Relaxed structures from a DFT study of the etch step (*O)4Si + HF(g) + HF(g) → (*O)3SiF + *OH + HF(g) (HF breaking the Si-O back bond, with a second HF as the proton's relay) on bare α-quartz SiO2(0001), closed by siloxane bridges

They can include metastable forms, forms that only their symmetry keeps from distorting, and reference structures, such as a clean host or a free molecule. Many lattices were held, and may come from another functional. Learned potentials proposed many of the starting structures, and made any amorphous part.

A slab (2 F, 16 H, 77 O and 35 Si atoms), relaxed in r2SCAN+rVV10 with the first 56 atoms held:
130
Lattice="12.8783 0 0 -6.4392 11.153 0 0 0 25" pbc="T T F"
O 4.898 0.035 6
H 0.004 0.703 6.009
O 0.299 1.628 6
H 8.283 2.296 6.009
O 8.578 3.221 6
H 3.683 3.89 6.009
O 3.978 4.815 6
H -0.916 5.483 6.009
O -0.621 6.408 6
H 7.363 7.076 6.009
O 7.658 8.001 6
H 2.764 8.669 6.009
O 3.058 9.595 6
H -1.836 10.263 6.009
H 6.634 0.006 6.192
H 2.035 1.599 6.192
H 10.314 3.192 6.192
H 5.714 4.786 6.192
H 1.115 6.379 6.192
H -3.484 7.972 6.192
H 4.794 9.565 6.192
O 7.541 0.274 6.441
O 2.942 1.867 6.441
O -1.658 3.46 6.441
O 6.621 5.053 6.441
O 2.022 6.647 6.441
O -2.578 8.24 6.441
O 5.701 9.833 6.441
Si 4.106 0.968 7.098
Si -0.493 2.562 7.098
Si 7.786 4.155 7.098
Si 3.187 5.748 7.098
Si -1.413 7.341 7.098
Si 6.866 8.935 7.098
Si 2.267 10.528 7.098
O 9.677 0.513 7.697
O 5.077 2.107 7.697
O 0.478 3.7 7.697
O 8.757 5.293 7.697
O 4.157 6.887 7.697
O -0.442 8.48 7.697
O -5.042 10.073 7.697
O -0.869 1.538 8.291
O 7.41 3.131 8.291
O 2.81 4.724 8.291
O -1.789 6.317 8.291
O 6.49 7.911 8.291
O 1.891 9.504 8.291
O -2.709 11.097 8.291
Si 10.744 0.739 8.89
Si 6.144 2.333 8.89
Si 1.545 3.926 8.89
Si -3.054 5.519 8.89
Si 5.225 7.113 8.89
Si 0.625 8.706 8.89
Si -3.974 10.299 8.89
O 6.563 0.884 9.454
O 1.937 2.482 9.471
O 5.639 5.666 9.465
O 1.001 7.256 9.489
O -3.53 8.89 9.499
O 4.714 10.447 9.467
O 10.251 4.121 9.563
O 9.126 6.431 10.005
O 10.13 1.59 10.105
O 5.557 3.169 10.132
O 0.936 4.765 10.132
O 4.632 7.951 10.13
O 0.032 9.544 10.129
O -4.584 11.143 10.119
Si 1.864 1.479 10.728
Si 5.572 4.668 10.725
Si 0.95 6.253 10.741
Si -3.675 7.861 10.721
Si 4.635 9.448 10.725
Si 0.036 11.045 10.715
Si 10.151 3.054 10.776
H -1.95 5.807 11.629
O 5.155 0.01 11.651
O 7.716 0.218 11.698
O 0.573 1.563 11.704
O 3.123 1.837 11.679
O 8.842 3.102 11.73
O 4.257 4.781 11.672
O 6.822 4.993 11.698
O -0.355 6.331 11.745
O 2.189 6.603 11.707
O 7.913 7.971 11.691
O -2.4 8.125 11.7
O 3.321 9.548 11.672
O 5.879 9.793 11.698
O -1.455 3.28 11.752
F -2.73 5.496 12.076
Si 7.837 0.273 13.318
Si 0.549 1.406 13.33
Si 3.261 1.9 13.295
Si 4.233 4.596 13.294
Si 6.951 5.071 13.319
Si 2.369 6.664 13.32
Si 7.879 7.791 13.316
Si -2.264 8.272 13.314
Si 3.29 9.382 13.297
Si 6.011 9.865 13.316
Si -1.322 10.99 13.274
Si 8.804 2.967 13.357
Si -1.355 3.437 13.368
Si -0.36 6.189 13.403
O 4.315 3.04 13.687
O 7.961 6.243 13.725
O 3.401 7.825 13.695
O -1.228 9.435 13.661
O -5.814 11.002 13.722
O 3.766 0.472 13.839
O 8.867 1.412 13.761
O -0.351 4.632 13.767
O 6.384 0.575 13.938
O -0.779 2.05 13.94
O 1.82 2.183 13.949
O 7.463 3.658 13.888
O 2.88 5.24 13.857
O 5.493 5.358 13.941
O 6.532 8.447 13.872
O -3.714 8.538 13.948
O 1.921 9.999 13.851
O 4.553 10.153 13.939
O 10.082 3.677 14.03
O -1.668 6.92 13.981
O 0.93 6.935 13.99
H -2.727 6.144 15.38
F -3.125 5.934 16.193

A slab (2 F, 16 H, 77 O and 35 Si atoms), relaxed in r2SCAN+rVV10 with the first 56 atoms held:
130
Lattice="12.8783 0 0 -6.4392 11.153 0 0 0 25" pbc="T T F"
O 4.898 0.035 6
H 0.004 0.703 6.009
O 0.299 1.628 6
H 8.283 2.296 6.009
O 8.578 3.221 6
H 3.683 3.89 6.009
O 3.978 4.815 6
H -0.916 5.483 6.009
O -0.621 6.408 6
H 7.363 7.076 6.009
O 7.658 8.001 6
H 2.764 8.669 6.009
O 3.058 9.595 6
H -1.836 10.263 6.009
H 6.634 0.006 6.192
H 2.035 1.599 6.192
H 10.314 3.192 6.192
H 5.714 4.786 6.192
H 1.115 6.379 6.192
H -3.484 7.972 6.192
H 4.794 9.565 6.192
O 7.541 0.274 6.441
O 2.942 1.867 6.441
O -1.658 3.46 6.441
O 6.621 5.053 6.441
O 2.022 6.647 6.441
O -2.578 8.24 6.441
O 5.701 9.833 6.441
Si 4.106 0.968 7.098
Si -0.493 2.562 7.098
Si 7.786 4.155 7.098
Si 3.187 5.748 7.098
Si -1.413 7.341 7.098
Si 6.866 8.935 7.098
Si 2.267 10.528 7.098
O 9.677 0.513 7.697
O 5.077 2.107 7.697
O 0.478 3.7 7.697
O 8.757 5.293 7.697
O 4.157 6.887 7.697
O -0.442 8.48 7.697
O -5.042 10.073 7.697
O -0.869 1.538 8.291
O 7.41 3.131 8.291
O 2.81 4.724 8.291
O -1.789 6.317 8.291
O 6.49 7.911 8.291
O 1.891 9.504 8.291
O -2.709 11.097 8.291
Si 10.744 0.739 8.89
Si 6.144 2.333 8.89
Si 1.545 3.926 8.89
Si -3.054 5.519 8.89
Si 5.225 7.113 8.89
Si 0.625 8.706 8.89
Si -3.974 10.299 8.89
O 6.564 0.878 9.438
O 1.959 2.481 9.438
O 1.044 7.247 9.441
O 4.731 10.448 9.445
O 10.187 4.063 9.481
O 5.642 5.669 9.474
O -3.557 8.859 9.482
O 10.103 1.559 10.115
O 5.56 3.166 10.13
O 0.884 4.754 10.138
O -3.671 6.364 10.107
O 4.637 7.961 10.127
O 0.044 9.543 10.139
O -4.549 11.143 10.131
Si 1.89 1.489 10.708
Si 10.142 3.04 10.714
Si 5.586 4.662 10.731
Si 0.983 6.287 10.727
Si -3.658 7.847 10.735
Si 4.63 9.462 10.715
Si 0.021 11.054 10.714
H -0.604 3.862 11.01
O -1.288 3.349 11.493
O 5.121 0.041 11.621
O 0.561 1.612 11.608
O 2.271 6.57 11.648
O 3.295 9.592 11.626
O 7.683 0.276 11.705
O 3.115 1.898 11.672
O 4.283 4.77 11.685
O 6.861 4.953 11.684
O -0.29 6.442 11.704
O 7.905 7.988 11.674
O -2.405 8.135 11.719
O 5.859 9.832 11.695
O 9.06 3.089 11.885
F -2.304 5.114 12.563
Si 0.425 1.573 13.241
Si 7.779 0.285 13.331
Si 3.184 1.961 13.296
Si -1.499 3.822 13.345
Si 4.238 4.616 13.312
Si 6.977 5.078 13.307
Si -0.341 6.299 13.343
Si 2.399 6.703 13.271
Si 7.86 7.846 13.306
Si -2.272 8.323 13.325
Si 3.254 9.419 13.254
Si 5.968 9.96 13.314
Si -1.387 11.058 13.25
Si 8.852 2.944 13.521
O 3.444 7.863 13.621
O 0.479 0.029 13.711
O -0.915 2.298 13.667
O 4.262 3.066 13.729
O 7.944 6.29 13.699
O -1.269 9.517 13.653
O 3.687 0.521 13.811
O 8.82 1.378 13.847
O -0.241 4.748 13.784
O 1.858 9.986 13.802
O 6.324 0.633 13.92
O 1.727 2.291 13.88
O 7.474 3.666 13.891
O 2.9 5.298 13.861
O 5.518 5.363 13.93
O 0.969 7.052 13.905
O -3.73 8.579 13.945
O 6.544 8.561 13.872
O 4.492 10.21 13.913
O -1.607 7.031 14.021
O 10.067 3.621 14.3
H -2.527 6.393 15.484
F -2.981 6.187 16.27

A slab (2 F, 16 H, 77 O and 35 Si atoms), relaxed in r2SCAN+rVV10 with the first 56 atoms held:
130
Lattice="12.8783 0 0 -6.4392 11.153 0 0 0 25" pbc="T T F"
O 4.898 0.035 6
H 0.004 0.703 6.009
O 0.299 1.628 6
H 8.283 2.296 6.009
O 8.578 3.221 6
H 3.683 3.89 6.009
O 3.978 4.815 6
H -0.916 5.483 6.009
O -0.621 6.408 6
H 7.363 7.076 6.009
O 7.658 8.001 6
H 2.764 8.669 6.009
O 3.058 9.595 6
H -1.836 10.263 6.009
H 6.634 0.006 6.192
H 2.035 1.599 6.192
H 10.314 3.192 6.192
H 5.714 4.786 6.192
H 1.115 6.379 6.192
H -3.484 7.972 6.192
H 4.794 9.565 6.192
O 7.541 0.274 6.441
O 2.942 1.867 6.441
O -1.658 3.46 6.441
O 6.621 5.053 6.441
O 2.022 6.647 6.441
O -2.578 8.24 6.441
O 5.701 9.833 6.441
Si 4.106 0.968 7.098
Si -0.493 2.562 7.098
Si 7.786 4.155 7.098
Si 3.187 5.748 7.098
Si -1.413 7.341 7.098
Si 6.866 8.935 7.098
Si 2.267 10.528 7.098
O 9.677 0.513 7.697
O 5.077 2.107 7.697
O 0.478 3.7 7.697
O 8.757 5.293 7.697
O 4.157 6.887 7.697
O -0.442 8.48 7.697
O -5.042 10.073 7.697
O -0.869 1.538 8.291
O 7.41 3.131 8.291
O 2.81 4.724 8.291
O -1.789 6.317 8.291
O 6.49 7.911 8.291
O 1.891 9.504 8.291
O -2.709 11.097 8.291
Si 10.744 0.739 8.89
Si 6.144 2.333 8.89
Si 1.545 3.926 8.89
Si -3.054 5.519 8.89
Si 5.225 7.113 8.89
Si 0.625 8.706 8.89
Si -3.974 10.299 8.89
O 6.559 0.88 9.447
O 1.082 7.261 9.433
O 1.935 2.472 9.456
O 10.196 4.073 9.501
O 5.635 5.667 9.47
O -3.562 8.864 9.481
O 4.75 10.466 9.476
O 10.043 1.553 10.079
O 5.558 3.167 10.13
O 0.954 4.773 10.135
O 9.187 6.37 10.093
O 4.658 7.969 10.133
O 0.024 9.538 10.129
O -4.566 11.143 10.137
Si 1.897 1.485 10.72
Si 10.063 3.028 10.702
Si 5.577 4.664 10.729
Si 1.012 6.29 10.714
Si -3.663 7.845 10.728
Si 4.653 9.464 10.735
Si 0.021 11.042 10.712
H -0.645 2.407 11.415
O 5.131 0.026 11.637
O -1.378 3.098 11.555
O 7.695 0.229 11.697
O 0.566 1.621 11.679
O 3.11 1.865 11.699
O 4.271 4.763 11.68
O 6.842 4.975 11.687
O -0.269 6.511 11.667
O 2.285 6.588 11.663
O 7.906 7.984 11.677
O -2.408 8.145 11.701
O 3.329 9.578 11.662
O 5.884 9.847 11.714
O 8.905 3.11 11.797
F -2.239 5.021 12.351
Si -1.464 3.759 13.239
Si 7.809 0.268 13.319
Si 3.248 1.936 13.32
Si 4.24 4.618 13.307
Si 6.968 5.081 13.309
Si -0.338 6.275 13.283
Si 2.391 6.691 13.286
Si 7.877 7.827 13.306
Si -2.262 8.291 13.308
Si 3.282 9.399 13.289
Si 5.995 9.935 13.337
Si -1.35 11.014 13.263
Si 0.493 1.542 13.366
Si 8.818 2.956 13.442
O 4.312 3.062 13.713
O -0.225 4.715 13.672
O 7.965 6.272 13.695
O 3.438 7.844 13.666
O -1.242 9.468 13.655
O 3.737 0.496 13.836
O 8.84 1.39 13.785
O -0.829 2.288 13.768
O 1.895 9.987 13.831
O -5.901 11.135 13.751
O 6.357 0.597 13.927
O 7.459 3.667 13.896
O 2.895 5.276 13.861
O 5.511 5.381 13.928
O 0.952 7.02 13.915
O 6.558 8.53 13.88
O -3.713 8.565 13.941
O 4.526 10.19 13.944
O 1.808 2.254 13.951
O -1.637 6.956 13.959
O 10.074 3.622 14.158
H -2.574 6.296 15.415
F -3.038 6.108 16.2

A slab (2 F, 16 H, 77 O and 35 Si atoms), relaxed in r2SCAN+rVV10 with the first 56 atoms held:
130
Lattice="12.8783 0 0 -6.4392 11.153 0 0 0 25" pbc="T T F"
O 4.898 0.035 6
H 0.004 0.703 6.009
O 0.299 1.628 6
H 8.283 2.296 6.009
O 8.578 3.221 6
H 3.683 3.89 6.009
O 3.978 4.815 6
H -0.916 5.483 6.009
O -0.621 6.408 6
H 7.363 7.076 6.009
O 7.658 8.001 6
H 2.764 8.669 6.009
O 3.058 9.595 6
H -1.836 10.263 6.009
H 6.634 0.006 6.192
H 2.035 1.599 6.192
H 10.314 3.192 6.192
H 5.714 4.786 6.192
H 1.115 6.379 6.192
H -3.484 7.972 6.192
H 4.794 9.565 6.192
O 7.541 0.274 6.441
O 2.942 1.867 6.441
O -1.658 3.46 6.441
O 6.621 5.053 6.441
O 2.022 6.647 6.441
O -2.578 8.24 6.441
O 5.701 9.833 6.441
Si 4.106 0.968 7.098
Si -0.493 2.562 7.098
Si 7.786 4.155 7.098
Si 3.187 5.748 7.098
Si -1.413 7.341 7.098
Si 6.866 8.935 7.098
Si 2.267 10.528 7.098
O 9.677 0.513 7.697
O 5.077 2.107 7.697
O 0.478 3.7 7.697
O 8.757 5.293 7.697
O 4.157 6.887 7.697
O -0.442 8.48 7.697
O -5.042 10.073 7.697
O -0.869 1.538 8.291
O 7.41 3.131 8.291
O 2.81 4.724 8.291
O -1.789 6.317 8.291
O 6.49 7.911 8.291
O 1.891 9.504 8.291
O -2.709 11.097 8.291
Si 10.744 0.739 8.89
Si 6.144 2.333 8.89
Si 1.545 3.926 8.89
Si -3.054 5.519 8.89
Si 5.225 7.113 8.89
Si 0.625 8.706 8.89
Si -3.974 10.299 8.89
O 4.726 10.44 9.446
O 6.558 0.887 9.465
O 1.948 2.477 9.462
O 10.167 4.068 9.472
O 5.65 5.672 9.472
O 0.981 7.25 9.492
O -3.543 8.894 9.521
O -3.705 6.418 10.041
O 10.14 1.564 10.123
O 5.567 3.173 10.137
O 0.965 4.751 10.144
O 4.618 7.946 10.125
O 0.062 9.557 10.141
O -4.613 11.147 10.116
Si 1.864 1.48 10.715
Si 10.2 3.063 10.73
Si 5.587 4.672 10.729
Si -3.627 7.851 10.748
Si 4.633 9.446 10.705
Si 0.055 11.055 10.734
Si 0.954 6.248 10.753
H -0.548 2.908 11.379
O -1.362 3.391 11.588
O 5.181 0.013 11.684
O 7.734 0.27 11.713
O 0.543 1.668 11.68
O 3.101 1.797 11.696
O 4.27 4.776 11.674
O 6.834 5.001 11.711
O 2.23 6.619 11.678
O 7.953 7.94 11.723
O -2.359 8.175 11.71
O 3.326 9.573 11.657
O 5.892 9.774 11.667
O 8.966 3.123 11.77
O -0.309 6.272 11.769
F -3.005 5.543 12.261
H -2.92 5.292 13.163
Si 7.866 0.312 13.332
Si 0.504 1.48 13.322
Si 3.247 1.89 13.309
Si 4.225 4.595 13.293
Si 6.956 5.066 13.331
Si 2.376 6.689 13.293
Si 7.903 7.8 13.346
Si -2.225 8.266 13.326
Si 3.304 9.403 13.28
Si 6.027 9.887 13.278
Si -1.299 10.997 13.307
Si 8.899 2.982 13.376
Si -0.346 6.169 13.394
O -5.82 11.063 13.633
O 4.291 3.038 13.689
O 3.416 7.847 13.678
O -1.21 9.446 13.708
O 8.924 1.432 13.794
O 2.884 5.264 13.847
O 7.905 6.263 13.821
O 3.779 0.481 13.868
O 1.798 2.214 13.941
O 7.531 3.664 13.869
O -0.314 4.66 13.948
O 6.572 8.505 13.887
O 1.947 10.031 13.852
O 4.573 10.179 13.908
O 6.411 0.599 13.959
O -0.818 2.062 14
O 5.497 5.315 13.961
O -1.651 6.903 13.972
O 0.942 6.961 13.962
O -3.678 8.527 13.971
O 10.082 3.778 14.159
Si -1.253 3.51 14.55
F -1.138 3.515 16.115

A slab (2 F, 16 H, 77 O and 35 Si atoms), relaxed in r2SCAN+rVV10 with the first 56 atoms held:
130
Lattice="12.8783 0 0 -6.4392 11.153 0 0 0 25" pbc="T T F"
O 4.898 0.035 6
H 0.004 0.703 6.009
O 0.299 1.628 6
H 8.283 2.296 6.009
O 8.578 3.221 6
H 3.683 3.89 6.009
O 3.978 4.815 6
H -0.916 5.483 6.009
O -0.621 6.408 6
H 7.363 7.076 6.009
O 7.658 8.001 6
H 2.764 8.669 6.009
O 3.058 9.595 6
H -1.836 10.263 6.009
H 6.634 0.006 6.192
H 2.035 1.599 6.192
H 10.314 3.192 6.192
H 5.714 4.786 6.192
H 1.115 6.379 6.192
H -3.484 7.972 6.192
H 4.794 9.565 6.192
O 7.541 0.274 6.441
O 2.942 1.867 6.441
O -1.658 3.46 6.441
O 6.621 5.053 6.441
O 2.022 6.647 6.441
O -2.578 8.24 6.441
O 5.701 9.833 6.441
Si 4.106 0.968 7.098
Si -0.493 2.562 7.098
Si 7.786 4.155 7.098
Si 3.187 5.748 7.098
Si -1.413 7.341 7.098
Si 6.866 8.935 7.098
Si 2.267 10.528 7.098
O 9.677 0.513 7.697
O 5.077 2.107 7.697
O 0.478 3.7 7.697
O 8.757 5.293 7.697
O 4.157 6.887 7.697
O -0.442 8.48 7.697
O -5.042 10.073 7.697
O -0.869 1.538 8.291
O 7.41 3.131 8.291
O 2.81 4.724 8.291
O -1.789 6.317 8.291
O 6.49 7.911 8.291
O 1.891 9.504 8.291
O -2.709 11.097 8.291
Si 10.744 0.739 8.89
Si 6.144 2.333 8.89
Si 1.545 3.926 8.89
Si -3.054 5.519 8.89
Si 5.225 7.113 8.89
Si 0.625 8.706 8.89
Si -3.974 10.299 8.89
O 10.226 4.062 9.446
O -3.58 8.84 9.445
O 6.549 0.88 9.454
O 1.945 2.471 9.454
O 5.627 5.659 9.456
O 1.021 7.252 9.456
O 4.708 10.44 9.454
O 10.149 1.571 10.135
O 5.554 3.166 10.135
O 0.954 4.76 10.134
O -3.64 6.349 10.139
O 4.634 7.947 10.134
O 0.035 9.542 10.134
O -4.561 11.132 10.137
Si 1.865 1.482 10.718
Si 10.141 3.074 10.707
Si 5.541 4.668 10.718
Si 0.944 6.262 10.723
Si -3.655 7.855 10.714
Si 4.625 9.449 10.717
Si 0.024 11.042 10.717
O 5.153 0.001 11.667
O 7.71 0.247 11.685
O 0.55 1.588 11.666
O 3.107 1.84 11.689
O 8.83 3.19 11.661
O -1.5 3.431 11.683
O 4.23 4.774 11.667
O 6.788 5.017 11.688
O -0.363 6.363 11.679
O 2.196 6.618 11.681
O 7.91 7.956 11.663
O -2.411 8.227 11.675
O 3.312 9.561 11.666
O 5.871 9.803 11.685
Si 7.836 0.314 13.301
Si 0.512 1.428 13.292
Si 3.234 1.913 13.306
Si 8.777 3.021 13.277
Si -1.345 3.505 13.29
Si 4.185 4.623 13.294
Si 6.909 5.105 13.303
Si -0.403 6.223 13.313
Si 2.317 6.698 13.299
Si 7.872 7.808 13.289
Si -2.285 8.289 13.293
Si 3.275 9.4 13.292
Si 5.996 9.875 13.302
Si -1.328 10.994 13.293
O 8.872 1.477 13.696
O 4.266 3.07 13.707
O -0.33 4.661 13.702
O 7.953 6.253 13.7
O 3.36 7.847 13.696
O -1.248 9.44 13.698
O -5.849 11.031 13.705
O -0.843 2.085 13.845
O 2.837 5.277 13.849
O -1.778 6.859 13.826
O 6.521 8.456 13.849
O 3.764 0.496 13.854
O 6.385 0.601 13.933
O 1.778 2.191 13.934
O 7.453 3.693 13.862
O 10.061 3.791 13.933
O 5.458 5.38 13.934
O 0.867 6.997 13.924
O -3.738 8.572 13.925
O 1.928 10.055 13.854
O 4.544 10.162 13.933
H 9.839 4.767 15.308
F 9.795 5.237 16.127
F -0.626 6.043 16.336
H -1.536 5.815 16.38

A slab (2 F, 16 H, 77 O and 35 Si atoms), relaxed in r2SCAN+rVV10 with the first 56 atoms held:
130
Lattice="12.8783 0 0 -6.4392 11.153 0 0 0 25" pbc="T T F"
O 4.898 0.035 6
H 0.004 0.703 6.009
O 0.299 1.628 6
H 8.283 2.296 6.009
O 8.578 3.221 6
H 3.683 3.89 6.009
O 3.978 4.815 6
H -0.916 5.483 6.009
O -0.621 6.408 6
H 7.363 7.076 6.009
O 7.658 8.001 6
H 2.764 8.669 6.009
O 3.058 9.595 6
H -1.836 10.263 6.009
H 6.634 0.006 6.192
H 2.035 1.599 6.192
H 10.314 3.192 6.192
H 5.714 4.786 6.192
H 1.115 6.379 6.192
H -3.484 7.972 6.192
H 4.794 9.565 6.192
O 7.541 0.274 6.441
O 2.942 1.867 6.441
O -1.658 3.46 6.441
O 6.621 5.053 6.441
O 2.022 6.647 6.441
O -2.578 8.24 6.441
O 5.701 9.833 6.441
Si 4.106 0.968 7.098
Si -0.493 2.562 7.098
Si 7.786 4.155 7.098
Si 3.187 5.748 7.098
Si -1.413 7.341 7.098
Si 6.866 8.935 7.098
Si 2.267 10.528 7.098
O 9.677 0.513 7.697
O 5.077 2.107 7.697
O 0.478 3.7 7.697
O 8.757 5.293 7.697
O 4.157 6.887 7.697
O -0.442 8.48 7.697
O -5.042 10.073 7.697
O -0.869 1.538 8.291
O 7.41 3.131 8.291
O 2.81 4.724 8.291
O -1.789 6.317 8.291
O 6.49 7.911 8.291
O 1.891 9.504 8.291
O -2.709 11.097 8.291
Si 10.744 0.739 8.89
Si 6.144 2.333 8.89
Si 1.545 3.926 8.89
Si -3.054 5.519 8.89
Si 5.225 7.113 8.89
Si 0.625 8.706 8.89
Si -3.974 10.299 8.89
O 10.22 4.062 9.447
O 5.623 5.656 9.449
O 6.544 0.879 9.456
O 1.943 2.472 9.452
O 1.031 7.254 9.457
O -3.572 8.845 9.453
O 4.703 10.437 9.453
O 10.155 1.573 10.136
O 5.554 3.167 10.136
O 0.954 4.76 10.135
O -3.643 6.352 10.136
O 4.641 7.945 10.139
O 0.034 9.538 10.134
O -4.567 11.132 10.133
Si 1.862 1.48 10.716
Si 10.139 3.076 10.715
Si 5.543 4.67 10.713
Si 0.943 6.26 10.716
Si -3.655 7.855 10.717
Si 4.628 9.449 10.72
Si 0.024 11.04 10.718
O 7.708 0.241 11.687
O 0.556 1.589 11.671
O 3.121 1.837 11.669
O 8.825 3.18 11.663
O -1.495 3.448 11.678
O 4.225 4.78 11.663
O 6.782 5.031 11.686
O -0.365 6.376 11.67
O 2.192 6.605 11.69
O 7.909 7.963 11.665
O -2.411 8.209 11.687
O 3.314 9.546 11.669
O 5.87 9.814 11.689
O -1.289 11.143 11.666
Si 7.834 0.317 13.304
Si 0.51 1.44 13.303
Si 3.239 1.909 13.284
Si 8.785 3.028 13.289
Si -1.371 3.504 13.296
Si 4.201 4.616 13.283
Si 6.916 5.105 13.302
Si -0.416 6.211 13.293
Si 2.311 6.701 13.3
Si 7.867 7.813 13.291
Si -2.287 8.285 13.304
Si 3.276 9.403 13.295
Si 6 9.89 13.307
Si -1.331 10.99 13.292
O 8.862 1.477 13.704
O 4.268 3.068 13.701
O -0.328 4.657 13.699
O 7.946 6.26 13.705
O 3.35 7.844 13.707
O -1.251 9.438 13.706
O -5.838 11.04 13.704
O 3.757 0.495 13.844
O -0.852 2.084 13.831
O 7.436 3.685 13.847
O 6.519 8.466 13.849
O 6.378 0.597 13.933
O 1.788 2.229 13.901
O 10.055 3.794 13.925
O 2.837 5.265 13.862
O 5.456 5.386 13.93
O -1.76 6.867 13.854
O 0.863 6.956 13.945
O -3.74 8.569 13.933
O 1.924 10.052 13.851
O 4.543 10.163 13.935
H 1.985 4.515 15.268
F 1.674 4.275 16.122
H 0.99 2.723 16.347
F 0.58 1.888 16.452

A slab (2 F, 16 H, 77 O and 35 Si atoms), relaxed in r2SCAN+rVV10 with the first 56 atoms held:
130
Lattice="12.8783 0 0 -6.4392 11.153 0 0 0 25" pbc="T T F"
O 4.898 0.035 6
H 0.004 0.703 6.009
O 0.299 1.628 6
H 8.283 2.296 6.009
O 8.578 3.221 6
H 3.683 3.89 6.009
O 3.978 4.815 6
H -0.916 5.483 6.009
O -0.621 6.408 6
H 7.363 7.076 6.009
O 7.658 8.001 6
H 2.764 8.669 6.009
O 3.058 9.595 6
H -1.836 10.263 6.009
H 6.634 0.006 6.192
H 2.035 1.599 6.192
H 10.314 3.192 6.192
H 5.714 4.786 6.192
H 1.115 6.379 6.192
H -3.484 7.972 6.192
H 4.794 9.565 6.192
O 7.541 0.274 6.441
O 2.942 1.867 6.441
O -1.658 3.46 6.441
O 6.621 5.053 6.441
O 2.022 6.647 6.441
O -2.578 8.24 6.441
O 5.701 9.833 6.441
Si 4.106 0.968 7.098
Si -0.493 2.562 7.098
Si 7.786 4.155 7.098
Si 3.187 5.748 7.098
Si -1.413 7.341 7.098
Si 6.866 8.935 7.098
Si 2.267 10.528 7.098
O 9.677 0.513 7.697
O 5.077 2.107 7.697
O 0.478 3.7 7.697
O 8.757 5.293 7.697
O 4.157 6.887 7.697
O -0.442 8.48 7.697
O -5.042 10.073 7.697
O -0.869 1.538 8.291
O 7.41 3.131 8.291
O 2.81 4.724 8.291
O -1.789 6.317 8.291
O 6.49 7.911 8.291
O 1.891 9.504 8.291
O -2.709 11.097 8.291
Si 10.744 0.739 8.89
Si 6.144 2.333 8.89
Si 1.545 3.926 8.89
Si -3.054 5.519 8.89
Si 5.225 7.113 8.89
Si 0.625 8.706 8.89
Si -3.974 10.299 8.89
O 1.039 7.252 9.446
O 4.704 10.436 9.449
O 6.54 0.878 9.456
O 1.954 2.475 9.453
O 10.222 4.066 9.457
O 5.619 5.657 9.455
O -3.577 8.845 9.453
O 10.154 1.573 10.135
O 5.552 3.167 10.136
O 0.95 4.758 10.133
O -3.646 6.354 10.134
O 4.634 7.944 10.136
O 0.035 9.537 10.136
O -4.562 11.134 10.135
Si 1.866 1.483 10.715
Si 10.138 3.075 10.724
Si 5.539 4.668 10.717
Si 0.943 6.262 10.706
Si -3.659 7.855 10.718
Si 4.623 9.448 10.714
Si 0.021 11.039 10.72
O 7.704 0.243 11.689
O 0.551 1.593 11.657
O 3.11 1.838 11.688
O 8.817 3.178 11.663
O -1.504 3.432 11.699
O 4.22 4.768 11.67
O 6.775 5.033 11.691
O -0.368 6.396 11.65
O 2.194 6.601 11.68
O 7.907 7.957 11.668
O -2.416 8.217 11.687
O 3.309 9.553 11.663
O 5.867 9.805 11.682
O -1.293 11.142 11.669
Si 7.831 0.321 13.305
Si 0.498 1.435 13.283
Si 3.225 1.903 13.304
Si 8.784 3.031 13.291
Si -1.373 3.505 13.322
Si 4.192 4.611 13.29
Si 6.909 5.1 13.308
Si -0.417 6.214 13.273
Si 2.308 6.706 13.288
Si 7.866 7.806 13.294
Si -2.289 8.282 13.303
Si 3.272 9.407 13.289
Si 5.996 9.881 13.298
Si -1.333 10.988 13.295
O 8.862 1.478 13.706
O 4.245 3.068 13.724
O -0.304 4.658 13.654
O 7.937 6.255 13.712
O 3.349 7.847 13.696
O -1.255 9.436 13.709
O -5.844 11.035 13.69
O -0.853 2.074 13.837
O 7.428 3.678 13.848
O -1.762 6.859 13.84
O 3.756 0.49 13.854
O 6.376 0.596 13.935
O 1.769 2.199 13.926
O 10.047 3.803 13.928
O 2.83 5.273 13.862
O 5.449 5.379 13.937
O 0.858 6.965 13.929
O 6.517 8.463 13.85
O -3.742 8.563 13.936
O 1.922 10.055 13.851
O 4.543 10.161 13.93
H 1.985 4.636 15.267
F 1.643 4.434 16.121
H 0.028 4.005 16.244
F -0.882 3.774 16.258
